Relaxed point defects in YTa4C5 (I4/m)

Each is one defect in a periodic cell, named by the atoms that it adds and removes. Nearby atoms may have rearranged, and its site needn't be the most stable one. Unless it was free, the lattice is the bulk crystal's, which may come from another functional.

Cu in place of one Y atom (C40CuTa32Y7), relaxed in r2SCAN:
80
Lattice="-7.1948 7.1948 0 7.1948 0 9.1287 14.3896 14.3896 18.2573" pbc="T T T"
Ta -5.078 7.921 2.211
C -1.352 4.326 2.287
Ta 1.422 2.863 4.573
C 3.596 3.597 4.566
C 0.734 4.942 4.565
C -2.249 6.458 4.563
Y 0.001 7.19 4.596
Ta -2.858 8.612 4.561
C -1.352 11.521 6.844
C 4.338 1.339 6.856
Y 3.597 3.593 6.851
Ta 0.727 5.073 6.935
C 2.858 5.847 6.855
Ta 2.117 7.921 6.919
Ta -0.736 9.301 6.924
C -0.001 7.189 6.97
C 6.447 2.233 9.13
C 3.598 3.603 9.13
Ta 5.747 4.364 9.129
Ta 2.822 5.767 9.13
C 4.948 6.453 9.13
Y 7.196 7.193 9.13
Cu 0.207 7.592 9.126
C 2.246 7.924 9.13
Ta 4.366 8.642 9.13
Ta 1.433 10.053 9.13
C 3.579 10.787 9.13
C 0.731 12.143 9.13
C 8.54 2.856 11.403
Ta 7.915 5.011 11.398
Ta 5.012 6.476 11.394
C 7.191 7.193 11.429
C 4.33 8.545 11.416
Ta 6.479 9.374 11.398
Y 3.603 10.791 11.41
C 5.852 11.526 11.406
C 2.865 13.034 11.415
Ta 2.187 15.109 11.397
Ta 10.058 5.767 13.689
C 9.447 7.924 13.699
C 6.463 9.442 13.697
Ta 8.617 10.058 13.686
C 10.791 10.792 13.693
Ta 5.772 11.529 13.701
C 7.929 12.137 13.694
C 4.946 13.653 13.695
Ta 4.336 15.806 13.698
Ta 12.206 6.475 15.995
C 11.524 8.545 15.973
C 8.54 10.05 15.985
Y 10.797 10.79 15.978
Ta 7.915 12.206 15.991
C 10.06 13.034 15.973
C 7.191 14.388 15.959
Ta 9.382 15.109 15.992
Ta 6.478 16.568 15.991
C 5.852 18.721 15.982
C 13.653 9.436 18.258
Ta 12.996 11.568 18.258
Ta 10.02 12.942 18.258
C 12.171 13.643 18.259
C 9.442 15.114 18.259
Ta 11.553 15.779 18.259
Ta 8.644 17.211 18.258
C 7.926 19.353 18.259
Ta 12.276 13.651 20.448
C 14.389 14.384 20.418
C 15.743 10.055 20.542
Ta 15.116 12.268 20.452
C 11.532 15.729 20.532
Ta 13.654 16.496 20.464
Y 10.792 17.982 20.537
C 10.053 20.237 20.534
Ta 17.253 12.962 22.829
Y 14.39 14.385 22.793
C 16.642 15.119 22.817
C 13.658 16.637 22.819
Ta 12.966 18.723 22.818
C 15.744 17.249 25.104
Ta 19.47 13.65 25.196

Cu in place of one Ta atom (C40CuTa31Y8), relaxed in r2SCAN:
80
Lattice="-7.1948 7.1948 0 7.1948 0 9.1287 14.3896 14.3896 18.2573" pbc="T T T"
Ta -5.028 7.945 2.247
C -1.347 4.328 2.283
Ta 1.422 2.858 4.607
C 0.732 4.945 4.568
C -2.253 6.459 4.568
Ta -2.87 8.62 4.575
C -3.593 10.79 4.567
C 4.326 1.343 6.843
C 2.867 5.841 6.846
C -0.003 7.188 6.848
C -1.35 11.522 6.84
Y 3.607 3.588 6.851
Ta 0.746 5.047 6.867
Ta 2.163 7.941 6.869
Ta -0.717 9.373 6.879
C 6.35 2.225 9.12
Ta 5.829 4.292 9.122
Ta 2.896 5.723 9.124
C 4.96 6.443 9.128
Y 0.039 7.259 9.125
C 2.299 7.866 9.121
Ta 4.3 8.666 9.128
C 0.733 12.159 9.125
Cu 1.726 10.372 9.337
Ta 7.924 4.987 11.385
Ta 5.034 6.456 11.373
C 7.189 7.192 11.405
C 4.332 8.548 11.407
Ta 6.446 9.37 11.396
Y 3.582 10.794 11.41
C 5.846 11.533 11.418
C 2.863 13.038 11.412
Ta 2.154 15.107 11.4
C 8.524 2.85 11.492
Ta 8.619 10.05 13.642
Ta 10.06 5.769 13.7
Y 7.191 7.192 13.687
C 9.438 7.926 13.686
C 6.454 9.44 13.669
C 10.797 10.79 13.698
Ta 5.769 11.522 13.693
C 7.927 12.141 13.685
C 4.943 13.655 13.688
Y 7.193 14.387 13.694
Ta 4.326 15.824 13.686
C 8.509 10.039 15.868
Ta 12.23 6.458 16.009
C 11.523 8.548 15.978
Y 10.747 10.783 16
Ta 7.924 12.172 15.994
C 10.052 13.032 15.975
C 7.189 14.39 15.977
Ta 9.341 15.103 15.985
Ta 6.44 16.566 15.985
C 5.836 18.724 15.968
Y 14.378 7.209 18.255
C 13.66 9.447 18.257
C 10.952 10.816 18.266
Ta 12.957 11.547 18.256
Ta 10.044 12.957 18.253
C 12.157 13.667 18.257
C 9.422 15.108 18.255
Ta 11.483 15.8 18.255
Ta 8.626 17.253 18.255
C 10.761 17.971 18.257
C 7.939 19.357 18.255
C 15.737 10.059 20.528
Ta 15.138 12.241 20.516
Ta 12.241 13.659 20.515
C 14.389 14.388 20.533
C 11.524 15.736 20.539
Ta 13.664 16.566 20.504
Y 10.803 17.981 20.534
C 10.063 20.236 20.538
Ta 17.254 12.956 22.826
C 16.634 15.121 22.823
C 13.651 16.636 22.837
Ta 12.955 18.717 22.829
Ta 19.432 13.654 25.126
C 15.736 17.253 25.106

Cu in place of one C atom (C39CuTa32Y8), relaxed in r2SCAN:
80
Lattice="-7.1948 7.1948 0 7.1948 0 9.1287 14.3896 14.3896 18.2573" pbc="T T T"
C -1.361 4.373 2.283
Ta -4.836 7.975 2.283
Ta 1.429 2.859 4.534
C 3.601 3.6 4.57
C 0.731 4.953 4.576
C -2.241 6.469 4.576
Y 0.003 7.196 4.582
Ta -2.856 8.641 4.581
Y 3.6 3.599 6.847
C -1.347 11.528 6.843
C 4.335 1.351 6.852
Ta 0.746 5.018 6.859
C 2.866 5.847 6.852
C 0.003 7.197 6.86
Ta 2.181 7.939 6.859
Ta -0.739 9.375 6.859
C 6.462 2.26 9.13
C 3.601 3.6 9.125
Ta 5.753 4.337 9.113
C 4.954 6.469 9.119
Y 0.003 7.196 9.075
C 2.262 7.932 9.13
Ta 4.339 8.641 9.114
C 0.731 12.147 9.119
Ta 2.86 5.769 9.16
Ta 1.429 10.053 9.161
C 8.55 2.891 11.412
Ta 7.952 5.059 11.412
Ta 5.06 6.443 11.412
C 7.198 7.197 11.412
C 4.375 8.561 11.412
Ta 6.444 9.335 11.412
Y 3.601 10.794 11.412
C 5.847 11.502 11.412
C 2.827 13.028 11.412
Ta 2.14 15.146 11.412
Ta 10.058 5.752 13.71
C 9.442 7.924 13.705
C 6.47 9.44 13.705
Ta 8.642 10.056 13.709
C 10.796 10.794 13.699
Ta 5.771 11.534 13.665
C 7.934 12.133 13.694
C 4.939 13.655 13.694
Y 7.198 14.391 13.749
Ta 4.341 15.818 13.663
Ta 12.215 6.454 15.966
C 11.53 8.546 15.972
C 8.547 10.059 15.981
Y 10.795 10.793 15.976
Ta 7.941 12.213 15.965
C 10.061 13.042 15.972
C 7.198 14.391 15.964
Ta 9.376 15.134 15.965
Ta 6.455 16.569 15.965
C 5.848 18.723 15.981
C 13.665 9.44 18.247
Ta 10.058 12.947 18.242
Y 7.198 14.391 18.242
C 9.442 15.119 18.247
Ta 8.642 17.251 18.243
C 10.795 10.794 18.254
Ta 12.965 11.534 18.287
C 12.134 13.655 18.259
Ta 11.536 15.818 18.289
C 7.934 19.328 18.259
C 15.757 10.02 20.54
Ta 15.171 12.035 20.54
Ta 12.037 13.613 20.54
Cu 14.393 14.391 20.541
C 11.504 15.743 20.541
Ta 13.614 16.747 20.54
Y 10.795 17.989 20.541
C 10.087 20.235 20.541
Ta 17.25 12.964 22.792
C 16.651 15.127 22.823
C 13.657 16.65 22.823
Ta 12.948 18.727 22.84
Ta 19.409 13.649 25.116
C 15.742 17.254 25.1
